Relaxed structures from a DFT study of a free-standing (110) film of 8 cation layers cut from monoclinic (P21/c) HfO2; in-plane lattice relaxed, with areas as cut, bare

They can include metastable forms, forms that only their symmetry keeps from distorting, and reference structures, such as a clean host or a free molecule. Many lattices were held, and may come from another functional. Learned potentials proposed many of the starting structures, and made any amorphous part.

A film (16 Hf and 32 O atoms), relaxed in r2SCAN+rVV10 with the lattice free:
48
Lattice="5.3408 -0.0085 0 -0.8484 7.1171 0 0 0 26.9" pbc="T T F"
O 0.553 1.948 7.04
O 3.364 2.011 6.998
O 2.274 6.127 7.174
O -0.45 5.652 7.298
Hf 4.698 3.594 7.382
Hf 4.61 0.309 7.507
Hf 2.023 2.127 8.6
O 0.954 3.871 8.583
Hf 1.171 5.892 8.777
O 3.612 3.532 8.985
O 0.739 0.437 9.081
O 3.429 0.522 9.192
O 2.353 5.478 10.53
O -0.318 5.403 10.596
O 2.068 2.495 10.701
Hf 4.671 0.008 10.848
Hf 3.731 3.773 11.033
O 4.752 2.034 11.18
O 1.011 0.273 12.09
Hf 1.129 5.636 12.281
Hf 1.084 2.277 12.458
O 2.838 6.88 12.584
O -0.159 4.003 12.731
O 2.514 3.951 12.758
O 2.359 1.819 14.142
O 5.032 1.767 14.168
O 1.187 6.007 14.316
Hf 3.79 3.493 14.441
Hf 3.744 0.134 14.618
O 3.862 5.497 14.809
O 0.122 3.736 15.719
Hf 1.141 1.997 15.866
Hf 0.202 5.762 16.051
O 2.804 3.275 16.199
O 5.191 0.367 16.303
O 2.519 0.291 16.37
O 1.442 5.247 17.708
O 4.132 5.333 17.819
O 1.258 2.238 17.914
Hf 2.852 6.994 18.122
O 3.916 1.898 18.317
Hf 2.848 3.643 18.3
Hf 0.261 5.46 19.393
Hf 0.173 2.175 19.517
O 5.322 0.117 19.601
O 1.749 6.759 19.726
O 1.506 3.758 19.902
O 4.317 3.822 19.859
